Relaxed crystal structures

SrNbF7 (P21/m), relaxed in r2SCAN:
{"group": "P2_1/m", "cell": {"a": 4.871, "b": 7.217, "c": 6.715, "beta": 94.32}, "sites": [["Nb", "2e", 0.9642, 0.25, 0.7831], ["Sr", "2e", 0.5314, 0.25, 0.3192], ["F", "4f", 0.6908, 0.0756, 0.6417], ["F", "4f", 0.1751, 0.0268, 0.7848], ["F", "2e", 0.0813, 0.25, 0.5056], ["F", "2e", 0.1487, 0.25, 0.0527], ["F", "2e", 0.6663, 0.25, 0.9545]]}

BaNbF7 (P21/m), relaxed in r2SCAN:
{"group": "P2_1/m", "cell": {"a": 4.989, "b": 7.507, "c": 7.001, "beta": 94.12}, "sites": [["Nb", "2e", 0.9568, 0.25, 0.7833], ["Ba", "2e", 0.5347, 0.25, 0.313], ["F", "4f", 0.6971, 0.0796, 0.6467], ["F", "4f", 0.1668, 0.0365, 0.789], ["F", "2e", 0.0789, 0.25, 0.5182], ["F", "2e", 0.1253, 0.25, 0.045], ["F", "2e", 0.6582, 0.25, 0.9426]]}

SnNbF7 (P21/m), relaxed in r2SCAN:
{"group": "P2_1/m", "cell": {"a": 5.013, "b": 7.309, "c": 6.781, "beta": 93.08}, "sites": [["Nb", "2e", 0.9548, 0.25, 0.7982], ["Sn", "2e", 0.4234, 0.25, 0.3278], ["F", "4f", 0.7079, 0.0693, 0.6564], ["F", "4f", 0.1797, 0.0455, 0.8019], ["F", "2e", 0.0818, 0.25, 0.5112], ["F", "2e", 0.1228, 0.25, 0.0816], ["F", "2e", 0.6626, 0.25, 0.9615]]}

MgNbF7 (Imma), relaxed in r2SCAN:
{"group": "Imma", "cell": {"a": 7.25, "b": 11.085, "c": 7.195}, "sites": [["Nb", "4a", 0, 0, 0], ["Mg", "4c", 0.25, 0.25, 0.25], ["F", "4e", 0, 0.25, 0.3181], ["F", "8h", 0, 0.9474, 0.2464], ["F", "16j", 0.1864, 0.1176, 0.0608]]}

BaNbF7 (R3), relaxed in r2SCAN:
{"group": "R3", "cell": {"a": 7.146, "c": 8.399}, "sites": [["Ba", "3a", 0, 0, 0], ["Nb", "3a", 0, 0, 0.5485], ["F", "3a", 0, 0, 0.3187], ["F", "9b", 0.0426, 0.2242, 0.7121], ["F", "9b", 0.2859, 0.2293, 0.4993]]}
